Relaxed structures: amorphous SiO2/HfO2 with an oxide layer of 75% Al and 25% Be

Each slab has the added oxide between SiO2 below and HfO2 above. Learned potentials melted, quenched and relaxed it. DFT then relaxed only its middle, for up to 12 steps.

A slab (Al6Be2Hf24O107Si24), relaxed in r2SCAN:
163
Lattice="10.5 0 0 0 10.5 0 0 0 28" pbc="T T F"
O 0.076 7.246 5.107
O 2.615 6.814 5.283
O 7.717 6.801 5.637
O 3.907 4.44 5.688
O 1.752 9.341 5.749
O 5.443 2.107 5.774
O 6.523 4.466 5.825
O 3.986 0.092 5.934
O 5.176 6.732 5.926
Si 1.427 7.761 5.859
Si 9.23 7.217 6.037
Si 3.738 6.014 6.116
O 6.92 10.473 6.12
O 9.103 8.836 6.222
Si 5.208 3.607 6.251
Si 6.545 5.991 6.393
Si 5.449 0.635 6.453
Si 2.524 10.424 6.681
O 1.488 1.186 6.907
Si 8.323 10.082 6.89
O 9.348 0.839 7.092
O 10.342 3.313 7.121
O 9.539 5.99 7.081
O 1.266 7.563 7.476
Si 0.108 1.765 7.601
O 3.376 6.123 7.701
O 5.057 3.62 7.867
Si 10.142 4.735 7.901
O 6.45 5.825 8.043
O 5.37 0.556 8.073
O 2.964 9.984 8.2
O 7.96 9.428 8.317
O 1.083 5.178 8.512
Si 2.001 6.512 8.472
Si 5.653 4.68 8.931
Si 4.172 0.146 9.079
O 0.172 1.764 9.209
O 9.232 4.604 9.228
O 3.659 1.626 9.489
O 6.686 3.805 9.828
O 1.88 7.264 9.935
Si 8.464 9.209 9.856
O 4.634 5.35 10.021
O 10.052 8.746 10.071
O 8.17 0.196 10.432
O 4.43 9.748 10.393
Si 9.762 4.843 10.75
O 7.578 8.162 10.69
Si 0.411 2.184 10.751
Si 0.563 7.701 10.848
Si 3.239 1.971 10.977
O 0.488 3.793 10.974
O 10.246 6.329 11.112
O 1.741 1.429 11.25
O 3.288 3.501 11.336
Si 7.088 3.749 11.39
Si 4.795 5.57 11.636
O 9.741 1.739 11.726
O 8.49 4.493 11.674
Si 8.304 1.059 11.77
O 7.169 2.208 11.877
O 5.148 7.099 11.852
O 4.275 1.275 12.021
Al 6.473 8.139 11.985
Si 4.404 10.167 11.989
O 5.942 4.553 12.199
O 1.008 8.293 12.323
O 5.814 9.682 12.562
O 3.627 5.382 12.831
O 3.119 9.689 12.812
O 8.238 0.082 13.036
Al 3.142 3.658 13.032
Si 2.017 8.761 13.537
O 7.023 7.892 13.704
O 1.835 3.04 14.021
O 2.822 7.635 14.307
O 4.229 3.061 14.352
O 10.253 1.23 14.488
Al 3.651 6.174 14.458
Hf 7.293 9.803 14.473
Al 0.231 2.802 14.7
O 9.391 3.907 14.706
O 1.268 9.576 14.826
Be 10.292 10.346 14.863
O 5.38 6.085 15.047
Si 6.772 6.959 15.045
O 5.679 0.33 15.101
Be 2.918 3.515 15.201
O 2.523 5.048 15.2
O 8.182 6.248 15.183
Al 5.002 1.933 15.41
O 9.007 9.646 15.509
O 6.606 8.186 16.2
Hf 8.989 4.812 16.302
O 6.16 2.818 16.443
O 0.658 3.205 16.501
O 3.762 0.997 16.604
O 3.515 3.493 16.766
O 3.684 8.928 16.831
Hf 2.016 10.13 16.808
O 0.128 5.943 16.855
O 0.109 0.413 17.07
O 7.284 0.353 17.114
O 3.643 6.062 17.09
Hf 5.377 10.012 17.134
Hf 5.268 4.729 17.215
Hf 1.874 4.859 17.184
O 7.099 5.473 17.203
Al 8.948 10.181 17.282
O 8.794 3.223 17.798
O 1.559 8.593 18.006
O 8.884 8.562 18.053
Hf 0.126 2.144 18.229
Hf 7.108 2.117 18.236
Hf 7.148 7.238 18.299
Hf 3.576 2.232 18.396
Hf 0.005 7.307 18.378
Hf 3.624 7.539 18.358
O 2.03 0.809 18.649
O 5.519 8.58 18.551
O 5.276 0.828 18.737
O 1.831 3.397 18.693
O 5.342 3.403 18.723
O 8.915 0.888 18.833
O 5.342 6.132 18.827
O 1.832 6.181 18.833
O 8.866 6.154 18.873
O 0.123 7.273 20.445
O 3.606 7.273 20.446
O 7.116 7.267 20.443
O 0.119 2.026 20.464
O 3.61 2.025 20.464
O 7.116 2.021 20.462
O 7.117 4.739 20.648
O 0.121 9.997 20.647
O 3.616 9.998 20.647
O 7.118 9.993 20.641
O 0.118 4.743 20.657
O 3.618 4.744 20.657
Hf 1.868 0.617 20.945
Hf 5.368 0.611 20.939
Hf 8.869 0.611 20.94
Hf 1.867 5.861 20.936
Hf 5.368 5.855 20.931
Hf 8.868 5.854 20.931
Hf 7.118 3.272 22.047
Hf 0.12 8.521 22.032
Hf 3.616 8.522 22.032
Hf 7.118 8.52 22.027
Hf 0.118 3.274 22.052
Hf 3.617 3.274 22.051
O 1.867 1.978 22.427
O 5.368 1.976 22.417
O 8.867 1.974 22.419
O 1.866 7.228 22.41
O 5.366 7.226 22.398
O 8.869 7.224 22.399
O 1.868 4.423 22.47
O 5.371 4.42 22.47
O 8.864 4.419 22.469
O 1.868 9.671 22.464
O 5.37 9.667 22.459
O 8.867 9.664 22.457

A slab (Al6Be2Hf24O107Si24), relaxed in r2SCAN:
163
Lattice="10.5 0 0 0 10.5 0 0 0 28" pbc="T T F"
O 3.533 9.895 5.1
O 1.272 0.677 5.189
O 3.287 2.171 5.156
O 3.229 7.18 5.449
O 9.991 2.781 5.543
Si 2.821 0.724 5.703
O 2.45 4.68 5.666
O 5.011 3.895 5.843
O 9.232 0.253 5.892
Si 0.002 1.269 5.95
O 7.404 2.807 5.999
Si 3.462 3.5 6.062
Si 3.416 8.642 6.13
Si 2.376 6.126 6.361
Si 8.826 3.444 6.47
O 0.836 6.633 6.522
O 8.62 5.064 6.569
Si 6.089 3.212 6.847
O 1.993 8.897 6.926
O 7.237 9.408 7.017
O 4.726 8.61 7.063
Si 8.752 9.887 7.191
O 3.221 0.674 7.309
O 6.768 6.92 7.263
O 9.786 8.64 7.364
O 0.48 1.343 7.509
Si 0.744 7.982 7.453
O 5.498 1.942 7.669
O 3.233 3.182 7.662
Si 7.53 5.58 7.685
Si 6.188 8.374 7.681
O 6.457 4.384 7.898
O 3.021 6.167 7.875
O 9.069 2.975 8.012
Si 3.953 1.817 8.211
O 8.807 0.345 8.511
Si 9.789 1.639 8.569
O 1.199 7.68 9.053
O 8.079 5.793 9.306
Si 2.703 6.821 9.29
O 6.285 8.394 9.278
O 3.363 1.853 9.708
O 3.779 7.891 9.676
O 4.593 10.28 9.733
O 9.998 1.609 10.184
Si 5.022 8.794 10.187
Si 3.356 0.462 10.538
O 2.603 5.76 10.454
O 2.029 10.091 10.519
Al 0.894 8.807 10.647
O 9.821 9.454 10.675
O 7.516 0.479 10.755
Si 9.129 0.371 10.923
Si 7.784 5.477 10.901
O 6.615 4.351 10.993
O 1.132 7.517 11.743
O 5.187 8.701 11.725
O 9.085 4.934 11.77
Si 2.031 6.192 11.933
O 7.25 6.676 11.935
O 3.835 0.79 12.043
O 4.374 3.388 12.127
O 1.159 4.865 12.225
Al 7.185 0.882 12.399
Si 5.934 3.761 12.353
O 9.03 0.654 12.601
O 6.722 2.462 12.848
Si 3.663 2.152 12.884
Si 10.226 4.679 12.886
O 2.089 2.43 13.058
O 3.12 6.471 13.061
Be 5.668 8.912 13.085
O 5.955 4.946 13.487
Si 6.634 6.417 13.454
O 6.456 10.207 13.521
O 10.184 3.192 13.566
O 5.568 7.571 13.95
Be 9.549 0.701 14.034
Si 0.961 2.364 14.182
O 10.321 5.729 14.186
O 4.297 1.894 14.324
O 0.549 0.793 14.469
O 7.814 6.365 14.571
O 10.082 8.753 14.649
O 3.008 9.112 14.694
Al 9.372 7.161 14.758
Hf 3.503 7.201 14.854
O 8.572 1.256 15.138
Hf 6.907 0.076 15.479
O 2.858 5.282 15.497
O 1.343 3.019 15.611
Hf 1.252 9.366 15.559
O 7.618 8.827 15.703
Al 3.857 1.45 15.874
O 1.576 7.344 15.896
Hf 0.87 5.316 16.111
O 5.141 0.384 16.456
O 9.642 4.145 16.595
O 9.549 6.761 16.556
O 2.487 0.591 16.716
O 4.473 6.962 16.742
Hf 9.033 2.192 16.998
O 3.776 2.863 16.958
O 7.315 3.266 16.998
Hf 7.979 5.338 17.09
O 7.924 0.293 17.284
Hf 3.76 4.919 17.263
Hf 8.73 8.611 17.328
Al 1.945 2.58 17.399
O 0.229 9.474 17.461
O 1.768 4.397 17.692
O 7.278 7.174 17.782
O 0.366 1.772 17.895
O 5.809 5.006 17.902
Hf 4.319 0.208 18.376
Hf 5.359 7.192 18.515
O 5.663 9.237 18.643
Hf 1.179 0.144 18.848
O 5.865 1.503 18.859
Hf 6.593 3.408 18.909
O 2.852 9.387 18.945
Al 7.278 0.279 18.951
O 2.729 1.649 18.994
O 8.18 4.952 18.966
O 3.671 5.827 19.012
O 8.286 1.973 19.063
O 8.349 9.287 19.144
O 4.679 0.228 20.661
O 9.93 0.218 20.676
O 4.679 3.725 20.662
O 9.932 3.72 20.678
O 4.68 7.227 20.658
O 9.932 7.222 20.679
O 2.152 0.222 20.857
O 7.404 0.232 20.868
O 2.154 3.725 20.86
O 7.406 3.728 20.867
O 2.151 7.225 20.855
O 7.408 7.23 20.867
Hf 3.271 1.975 21.143
Hf 3.27 5.477 21.142
Hf 3.27 8.975 21.14
Hf 8.522 1.978 21.162
Hf 8.523 5.478 21.163
Hf 8.522 8.981 21.161
Hf 5.932 3.729 22.25
Hf 5.932 7.23 22.247
Hf 0.69 0.221 22.256
Hf 5.931 0.23 22.25
Hf 0.691 3.722 22.257
Hf 0.69 7.223 22.257
O 4.641 1.982 22.618
O 9.899 1.972 22.631
O 4.639 5.482 22.617
O 9.895 5.471 22.636
O 4.639 8.98 22.614
O 9.895 8.979 22.634
O 1.841 1.972 22.675
O 7.082 1.981 22.685
O 1.838 5.476 22.675
O 7.079 5.48 22.68
O 1.839 8.97 22.675
O 7.079 8.981 22.681

A slab (Al6Be2Hf24O107Si24), relaxed in r2SCAN:
163
Lattice="10.5 0 0 0 10.5 0 0 0 28" pbc="T T F"
O 6.418 1.572 5.329
O 4.098 6.416 5.33
O 6.151 4.342 5.355
O 1.29 6.825 5.374
O 8.534 3.008 5.502
O 9.166 7.465 5.474
O 7.341 9.453 5.636
O 0.769 2.7 5.901
Si 6.956 3.012 5.898
O 6.619 6.899 5.906
O 4.811 10.078 5.894
O 10.021 4.987 5.964
Si 5.498 5.743 5.962
Si 6.309 0.128 6.088
Si 10.364 6.546 6.104
Si 2.75 7.057 6.069
Si 7.791 7.989 6.189
Si 9.867 3.431 6.309
O 2.774 8.665 6.3
O 2.642 0.963 6.359
Si 3.431 10.082 6.723
Si 2.055 2.389 6.857
O 3.116 3.634 6.877
O 6.863 2.955 7.531
O 5.06 5.32 7.469
O 2.64 6.227 7.463
O 6.517 0.387 7.673
O 10.346 6.828 7.715
Si 3.524 4.917 7.822
O 8.091 8.083 7.796
O 9.66 3.035 7.884
O 3.594 10.123 8.329
O 1.585 2.335 8.415
Si 6.589 1.735 8.559
Si 9.029 7.041 8.635
O 8.13 5.674 8.809
Si 0.057 2.225 8.958
O 10.088 0.645 9.099
O 5.236 2.079 9.348
O 3.446 4.76 9.42
O 7.751 1.542 9.675
Si 3.965 9.864 9.852
O 5.545 9.634 9.966
Si 8.83 0.404 10.104
O 9.688 7.35 10.079
Si 7.192 5.808 10.199
O 5.939 4.817 10.344
O 6.64 7.333 10.295
O 8.117 9.494 10.25
O 10.305 2.857 10.438
O 3.204 8.59 10.536
O 3.55 0.704 10.698
Si 4.349 4.748 10.776
Si 6.702 8.866 10.797
Si 4.683 1.868 10.863
O 4.057 3.258 11.387
O 8.239 5.66 11.448
Si 9.647 6.471 11.445
O 9.346 0.762 11.648
O 0.352 5.452 11.699
O 5.817 1.395 11.893
Si 9.85 2.339 11.911
O 3.976 5.836 11.9
O 1.175 9.562 11.878
Si 2.642 8.842 12.028
O 6.572 9.126 12.374
O 9.755 7.609 12.627
O 8.527 2.801 12.694
O 0.646 2.777 12.851
O 3.774 9.556 12.91
Si 0.498 8.573 13.005
O 1.968 7.667 13.055
Hf 7.337 1.219 13.156
Al 0.661 4.647 13.165
Be 5.416 8.918 13.47
Be 4.176 0.319 13.706
Hf 3.889 5.912 13.925
O 3.529 1.75 13.975
O 2.226 4.437 13.955
Al 1.987 2.629 14.108
O 5.002 4.43 14.17
O 5.176 7.517 14.224
O 0.069 9.467 14.224
O 5.464 10.28 14.369
O 10.06 5.029 14.451
O 6.365 2.058 14.606
O 8.199 0.193 14.704
Al 4.814 2.826 14.737
O 7.669 6.559 14.906
Si 9.125 6.062 15.276
Al 9.179 9.228 15.252
O 1.1 2.329 15.559
O 10.049 7.352 15.749
Hf 6.541 0.252 16.068
O 3.99 6.232 16.142
Hf 6.103 7.223 16.107
O 7.624 8.85 16.133
O 4.26 2.86 16.434
O 9.412 2.223 16.747
O 9.055 5.197 16.672
O 5.154 9.179 16.742
O 9.998 9.624 16.788
Hf 0.19 3.857 16.896
O 6.291 5.344 16.978
Hf 0.485 0.863 17.058
O 6.558 2.146 17.059
O 1.314 5.557 17.299
Al 0.571 7.238 17.278
O 2.401 0.306 17.373
Al 5.721 3.71 17.433
O 2.158 7.907 17.664
Hf 3.278 6.006 17.949
O 1.428 2.68 18.023
O 7.42 0.158 18.052
Hf 3.318 2.119 18.146
O 7.281 7.396 18.118
Hf 3.686 9.269 18.09
Hf 8.501 9.001 18.17
Hf 8.173 2.09 18.317
Hf 7.962 5.496 18.359
O 4.28 4.045 18.582
O 9.923 7.45 18.615
O 4.508 0.554 18.727
O 9.636 3.968 18.692
O 4.48 7.427 18.688
O 9.899 0.628 18.759
O 7.007 3.8 18.769
O 3.324 2.219 20.334
O 8.574 2.219 20.337
O 3.324 5.721 20.334
O 8.574 5.72 20.336
O 3.325 9.219 20.333
O 8.574 9.217 20.335
O 0.601 2.216 20.536
O 5.853 2.218 20.532
O 0.602 5.716 20.534
O 5.853 5.718 20.531
O 0.602 9.217 20.533
O 5.852 9.219 20.53
Hf 4.741 0.469 20.818
Hf 9.991 0.464 20.821
Hf 4.741 3.969 20.817
Hf 9.99 3.966 20.822
Hf 4.74 7.468 20.816
Hf 9.99 7.466 20.821
Hf 2.077 2.216 21.921
Hf 7.326 2.217 21.921
Hf 2.078 5.715 21.921
Hf 7.327 5.717 21.921
Hf 2.079 9.215 21.92
Hf 7.326 9.217 21.92
O 0.932 0.465 22.346
O 3.374 0.468 22.29
O 6.181 0.469 22.343
O 8.623 0.467 22.294
O 0.932 3.966 22.349
O 3.373 3.968 22.289
O 6.181 3.969 22.345
O 8.622 3.969 22.295
O 0.934 7.466 22.346
O 3.374 7.468 22.292
O 6.182 7.469 22.343
O 8.623 7.468 22.296

A slab (Al6Be2Hf24O107Si24), relaxed in r2SCAN:
163
Lattice="10.5 0 0 0 10.5 0 0 0 28" pbc="T T F"
O 2.559 4.74 5.115
O 4.433 6.752 5.129
O 5.259 4.156 5.185
O 10.474 4.151 5.452
Si 4.066 5.213 5.563
O 2.59 8.597 5.562
O 5.133 9.379 5.625
O 5.955 1.586 5.67
O 10.284 9.016 5.84
O 7.864 3.404 5.863
Si 6.244 3.152 6.049
Si 4.122 8.143 5.968
Si 1.242 4.993 6.067
O 0.971 6.608 6.098
O 7.634 10.082 6.126
Si 6.064 0.06 6.283
Si 1.165 8.214 6.269
Si 9.262 3.897 6.527
Si 8.955 9.348 6.765
O 3.843 5.244 7.162
O 9.126 5.378 7.169
O 8.441 7.936 7.339
O 5.896 3.523 7.595
O 1.379 4.453 7.618
O 4.256 7.725 7.566
O 9.848 2.943 7.741
O 5.434 0.229 7.783
O 1.408 8.662 7.802
O 6.817 6.023 7.943
Si 8.358 6.497 8.019
O 9.446 10.3 7.979
Si 3.867 6.323 8.356
Si 0.545 3.571 8.716
Si 6.134 4.733 8.656
O 2.525 6.602 9.146
Si 1.634 7.952 9.235
Si 5.819 0.099 9.326
Si 8.71 0.126 9.401
O 4.859 5.496 9.355
O 7.27 9.89 9.38
O 8.392 1.714 9.57
O 8.574 6.395 9.613
O 1.294 2.569 9.784
O 6.985 3.982 9.824
O 10.493 4.654 9.821
O 0.243 7.425 9.753
O 5.834 1.564 10.014
O 4.712 9.708 10.02
Si 9.987 6.135 10.343
O 2.309 8.902 10.341
Si 7.16 2.457 10.353
O 9.54 10.112 10.7
Si 3.738 9.03 11.072
Si 0.959 2.588 11.378
O 4.422 7.629 11.548
O 10.107 1.861 11.774
O 7.389 2.416 11.923
O 10.056 6.189 11.918
O 6.878 8.69 11.874
Si 9.847 0.272 12.158
O 2.16 1.862 12.308
O 3.478 10 12.342
O 1.083 3.927 12.417
O 6.506 6.056 12.373
Si 5.844 7.548 12.353
Be 2.117 0.205 12.895
O 0.667 10.207 12.863
O 8.56 0.198 13.19
Al 10.286 5.146 13.247
Al 6.942 9.671 13.304
O 5.722 0.561 13.509
Al 6.721 2.093 13.463
Be 4.192 0.136 13.594
Si 2.026 2.994 13.58
O 8.608 4.748 13.632
Si 7.053 5.088 13.573
O 6.032 3.751 13.681
O 5.579 8.133 13.882
O 3.436 3.413 14.14
O 2.805 0.414 14.393
O 0.921 5.559 14.513
O 0.869 2.674 14.635
Al 4.783 4.491 14.862
O 6.363 5.736 14.921
O 7.638 9.227 14.863
O 7.632 1.917 15
O 3.584 5.799 15.081
Al 8.572 0.252 15.183
Al 1.545 0.159 15.607
Si 2.087 5.525 15.592
O 10.275 0.553 15.748
Hf 6.497 7.683 15.715
O 5.156 3.625 16.412
Hf 0.182 2.799 16.562
O 2.023 4.12 16.566
O 8.216 7.262 16.593
O 9.588 4.487 16.665
O 2.13 9.374 16.739
O 7.778 0.263 16.829
O 5.239 8.963 16.761
O 1.912 1.434 16.907
O 1.93 6.551 16.891
Hf 6.958 2.193 16.954
O 5.237 6.547 17.124
O 5.198 1.189 17.172
Hf 3.632 2.505 17.345
Hf 3.584 7.846 17.374
O 8.981 2.292 17.7
O 7.027 3.834 18.232
O 10.114 9.12 18.288
Hf 8.779 7.629 18.365
Hf 8.914 0.238 18.513
Hf 9.058 4.335 18.543
Hf 5.493 5.144 18.46
Hf 1.815 5.175 18.516
Hf 5.636 10.101 18.474
Hf 1.901 10.431 18.535
O 0.511 3.619 18.608
O 3.679 4.006 18.626
O 7.377 9.067 18.781
O 3.697 9.191 18.821
O 10.393 6.215 18.932
O 7.014 1.162 19.031
O 3.411 1.26 18.984
O 7.275 6.245 19.043
O 3.487 6.497 18.996
O 0.252 1.001 19.058
O 1.866 5.156 20.647
O 5.367 5.156 20.647
O 8.868 5.155 20.646
O 1.868 10.405 20.649
O 5.366 10.405 20.648
O 8.869 10.405 20.649
O 1.867 2.43 20.841
O 5.367 2.431 20.843
O 8.865 2.431 20.84
O 1.866 7.682 20.839
O 5.367 7.682 20.842
O 8.867 7.681 20.84
Hf 0.115 1.316 21.13
Hf 3.616 1.315 21.131
Hf 7.116 1.316 21.132
Hf 0.116 6.566 21.129
Hf 3.616 6.567 21.129
Hf 7.116 6.567 21.13
Hf 1.867 3.902 22.23
Hf 5.367 3.902 22.23
Hf 8.867 3.903 22.23
Hf 1.867 9.152 22.231
Hf 5.368 9.152 22.232
Hf 8.868 9.152 22.232
O 0.116 5.196 22.603
O 3.616 5.196 22.603
O 7.119 5.196 22.603
O 0.118 10.446 22.606
O 3.617 10.446 22.607
O 7.117 10.445 22.606
O 0.116 2.755 22.653
O 3.617 2.755 22.656
O 7.116 2.754 22.659
O 0.117 8.004 22.655
O 3.616 8.004 22.655
O 7.117 8.004 22.657

A slab (Al6Be2Hf24O107Si24), relaxed in r2SCAN:
163
Lattice="10.5 0 0 0 10.5 0 0 0 28" pbc="T T F"
O 8.712 0.802 5.171
O 3.571 0.845 5.338
O 0.924 1.578 5.285
O 3.072 6.178 5.326
O 9.361 3.34 5.413
O 2.744 3.464 5.426
O 8.337 8.736 5.612
O 6.132 10.405 5.569
O 0.664 5.128 5.734
Si 9.87 1.815 5.75
O 8.807 6.131 5.822
O 4.128 8.732 5.796
Si 2.43 1.911 5.854
Si 7.721 10.218 5.914
Si 2.249 4.91 5.975
Si 4.583 10.281 6.095
Si 9.651 4.77 6.156
Si 3.612 7.319 6.383
Si 8.448 7.494 6.652
O 4.711 6.505 7.261
O 7.008 7.413 7.346
O 9.931 1.533 7.354
O 2.352 7.602 7.392
O 2.51 1.845 7.482
O 7.852 10.403 7.527
O 2.392 4.998 7.6
O 4.439 0.126 7.698
O 9.295 4.494 7.729
O 9.434 7.773 7.93
O 7.606 2.42 8.023
O 6.715 4.896 8.111
Si 6.062 6.389 8.121
Si 8.604 1.15 8.207
Si 2.115 6.365 8.431
Si 3.667 1.329 8.5
Si 7.96 3.932 8.481
O 4.771 2.489 8.876
O 0.691 6.478 9.172
Si 10.02 7.545 9.397
O 3.15 6.351 9.693
O 5.716 6.77 9.66
O 8.595 0.745 9.765
O 3.221 0.655 9.912
Si 5.806 3.187 9.981
O 7.455 3.751 10.027
O 0.054 8.976 10.041
O 4.894 4.421 10.393
Si 4.519 5.993 10.496
O 8.928 6.926 10.452
O 5.489 9.847 10.831
O 6.046 1.961 10.965
Hf 7.142 0.414 11.118
Si 4.025 10.446 11.152
Si 10.139 9.654 11.45
O 3.052 9.211 11.632
O 8.581 9.111 11.724
O 10.198 0.702 11.877
Si 8.39 7.431 11.91
O 4.419 6.19 12.078
O 4.114 0.915 12.434
O 7.048 6.953 12.588
O 0.588 9.001 12.629
O 7.788 1.106 12.841
Si 2.255 8.945 12.976
Si 9.335 1.341 13.139
O 4.82 3.367 13.098
O 0.884 5.038 13.113
O 9.392 7.03 13.137
O 9.82 2.854 13.265
Al 4.869 5.061 13.34
O 2.057 7.409 13.456
Si 4.142 2.041 13.585
Si 10.296 4.216 13.977
Al 0.285 7.58 13.96
O 2.573 2.168 14.071
Al 2.048 5.788 14.212
O 2.535 9.824 14.253
O 9.631 0.527 14.533
O 6.103 5.33 14.602
O 3.661 5.459 14.613
Hf 7.58 6.669 14.623
O 9.092 4.977 14.743
O 7.962 8.737 14.743
O 4.642 1.302 15.001
Be 1.677 2.659 15.188
Al 2.948 0.603 15.328
O 0.757 3.855 15.302
O 10.474 8.737 15.304
Si 9.101 9.666 15.289
O 0.809 6.474 15.373
O 5.66 7.559 15.402
Be 4.898 6.108 15.469
O 1.644 1.536 16.233
O 8.515 6.429 16.646
Al 1.034 8.041 16.627
O 2.805 7.745 16.687
O 8.885 10.249 16.804
O 3.659 10.28 16.803
Hf 10.224 5.089 16.851
O 6.426 3.122 16.962
Hf 4.902 8.414 16.969
O 6.163 10.051 16.951
O 9.499 2.965 17.113
O 3.987 3.093 17.092
O 4.57 5.986 17.057
Hf 5.295 1.402 17.163
Hf 10.409 1.106 17.404
O 0.936 9.642 17.535
Al 5.194 4.412 17.659
O 1.545 4.518 17.807
O 0.732 6.812 17.881
Hf 2.706 6.365 18.274
Hf 7.874 3.08 18.417
O 6.405 8.055 18.355
Hf 2.597 2.991 18.502
Hf 7.799 6.584 18.523
Hf 7.623 9.898 18.463
Hf 2.569 10.133 18.543
O 6.706 1.307 18.651
O 6.628 4.86 18.65
O 1.351 1.372 18.8
O 9.2 4.883 18.804
O 3.947 1.232 18.901
O 3.658 8.309 18.931
O 9.146 1.159 18.971
O 3.86 4.676 19.017
O 8.898 8.319 18.982
O 2.683 3.013 20.597
O 7.938 3.031 20.597
O 2.689 6.503 20.603
O 7.941 6.531 20.595
O 2.682 10.026 20.606
O 7.935 10.02 20.605
O 5.212 3.022 20.784
O 10.46 3.025 20.799
O 5.214 6.519 20.786
O 10.468 6.525 20.795
O 5.207 10.023 20.8
O 10.461 10.022 20.811
Hf 4.091 1.274 21.087
Hf 9.348 1.274 21.089
Hf 4.092 4.769 21.081
Hf 9.348 4.777 21.082
Hf 4.099 8.268 21.084
Hf 9.348 8.272 21.094
Hf 1.432 3.021 22.186
Hf 6.676 3.027 22.177
Hf 1.431 6.516 22.188
Hf 6.682 6.522 22.177
Hf 1.433 10.02 22.194
Hf 6.679 10.024 22.185
O 7.968 4.781 22.548
O 0.281 1.275 22.619
O 2.722 1.273 22.563
O 5.529 1.28 22.61
O 7.968 1.281 22.551
O 0.278 4.775 22.615
O 2.721 4.76 22.557
O 5.527 4.773 22.606
O 0.283 8.267 22.624
O 2.723 8.264 22.551
O 5.532 8.27 22.609
O 7.971 8.273 22.561

A slab (Al6Be2Hf24O107Si24), relaxed in r2SCAN:
163
Lattice="10.5 0 0 0 10.5 0 0 0 28" pbc="T T F"
O 4.519 5.859 5.083
O 6.736 7.377 5.222
O 4.384 8.617 5.184
O 4.951 3.143 5.417
O 5.227 0.574 5.619
O 8.844 5.83 5.56
Si 5.155 7.275 5.605
O 8.979 3.137 5.759
O 2.621 10.382 5.871
O 0.638 4.596 6.016
Si 4.517 4.554 6.074
Si 4.161 9.939 6.091
Si 8.043 7.101 6.156
O 9.036 8.365 6.218
O 8.569 0.456 6.265
O 1.422 2.11 6.326
Si 9.541 4.578 6.275
Si 5.426 1.963 6.434
Si 8.461 1.982 6.781
O 3.075 4.313 6.767
Si 1.598 0.597 6.907
Si 1.624 3.633 6.881
O 6.899 2.22 7
Si 9.264 9.726 7.055
O 0.322 10.137 7.1
O 5.689 4.797 7.181
O 5.017 7.252 7.232
O 7.51 6.721 7.654
O 4.37 9.854 7.73
O 4.508 1.939 7.788
O 9.303 4.631 7.909
Si 6.006 6.187 7.953
O 9.339 2.092 8.162
O 2.257 0.732 8.386
O 1.1 3.578 8.434
O 8.564 9.489 8.522
Si 3.866 0.668 8.572
Si 10.008 3.449 8.794
O 5.49 6.381 9.501
O 0.422 8.233 9.655
Si 9.628 9.293 9.806
O 4.037 0.874 10.162
O 10.028 0.298 10.28
O 1.743 5.604 10.256
O 3.061 7.78 10.25
O 9.893 3.099 10.37
Si 1.495 7.261 10.515
Si 4.495 7.022 10.651
O 1.511 1.63 10.941
O 3.368 3.337 10.978
O 8.669 8.746 10.979
Si 10.428 1.68 11.051
Si 3.084 1.738 11.191
Si 2.731 4.789 11.318
O 4.019 5.759 11.557
O 5.333 8.079 11.569
O 0.9 7.228 12.012
O 7.831 0.601 12.121
Si 8.468 9.596 12.327
O 3.322 1.109 12.642
O 9.947 1.759 12.599
O 1.907 4.661 12.735
Al 0.609 5.91 13.106
Si 5.903 8.383 13.064
O 9.877 9.675 13.127
Si 8.411 1.685 13.24
O 7.458 8.738 13.201
O 8.168 3.262 13.464
O 9.51 5.487 13.576
O 2.026 9.169 13.742
O 5.143 9.738 13.668
Al 3.446 10.232 13.664
O 5.775 7.13 14.007
Si 0.557 9.804 14.189
O 5.37 2.664 14.306
Be 2.521 4.886 14.384
Be 4.319 3.694 14.533
Si 8.959 4.281 14.481
O 7.712 1.016 14.589
O 1.546 6.135 14.595
O 0.819 0.775 14.746
O 4.069 5.212 14.827
O 2.835 3.289 14.971
Hf 5.748 0.997 15.092
O 3.59 0.586 15.236
Al 2.189 1.683 15.276
O 10.252 3.649 15.3
Al 4.81 6.718 15.313
Al 1.825 7.688 15.257
O 0.285 8.675 15.367
O 3.552 7.975 15.515
O 7.896 4.57 15.706
O 5.649 2.069 16.91
O 5.575 7.271 16.905
O 5.529 9.939 16.914
O 1.838 2.097 17.01
O 1.644 7.377 17.07
O 8.816 9.996 17.103
Hf 0.15 3.486 17.23
O 5.314 4.607 17.208
O 1.85 4.654 17.178
O 8.838 2.455 17.271
Hf 7.136 3.654 17.279
O 1.893 9.841 17.256
Hf 3.552 3.667 17.44
O 8.821 7.448 17.441
Hf 3.696 8.908 17.375
Hf 7.213 8.753 17.513
Hf 10.493 8.792 17.479
O 10.258 5.12 18.427
Hf 5.483 0.936 18.629
Hf 8.865 0.963 18.628
O 7.399 5.207 18.575
Hf 1.696 6.123 18.593
Hf 5.426 6.137 18.624
Hf 1.86 0.839 18.66
Al 8.901 6.248 18.801
O 3.744 10.395 18.816
O 3.567 5.135 18.857
O 3.716 7.641 18.938
O 0.075 10.306 18.894
O 7.134 10.289 18.912
O 0.215 2.32 19.043
O 3.651 2.393 18.991
O 7.045 2.374 19.092
O 0.16 7.546 19.138
O 6.886 7.658 19.13
O 1.874 1.202 20.735
O 5.366 1.2 20.736
O 8.861 1.2 20.737
O 1.87 6.458 20.71
O 5.364 6.453 20.714
O 8.862 6.455 20.711
O 1.87 3.728 20.92
O 5.366 3.726 20.93
O 8.867 3.725 20.925
O 1.873 8.985 20.908
O 5.375 8.983 20.911
O 8.87 8.983 20.909
Hf 0.119 2.614 21.217
Hf 3.618 2.611 21.222
Hf 7.115 2.612 21.223
Hf 0.121 7.868 21.188
Hf 3.622 7.866 21.19
Hf 7.121 7.865 21.192
Hf 1.87 5.207 22.299
Hf 5.366 5.207 22.306
Hf 8.868 5.206 22.301
Hf 1.873 10.444 22.312
Hf 5.373 10.444 22.315
Hf 8.871 10.444 22.314
O 0.12 1.239 22.687
O 3.62 1.238 22.696
O 7.115 1.24 22.698
O 0.12 4.059 22.735
O 3.615 4.056 22.742
O 7.118 4.059 22.741
O 0.117 6.498 22.66
O 3.615 6.498 22.667
O 7.115 6.499 22.669
O 0.122 9.296 22.726
O 3.624 9.294 22.726
O 7.125 9.295 22.731
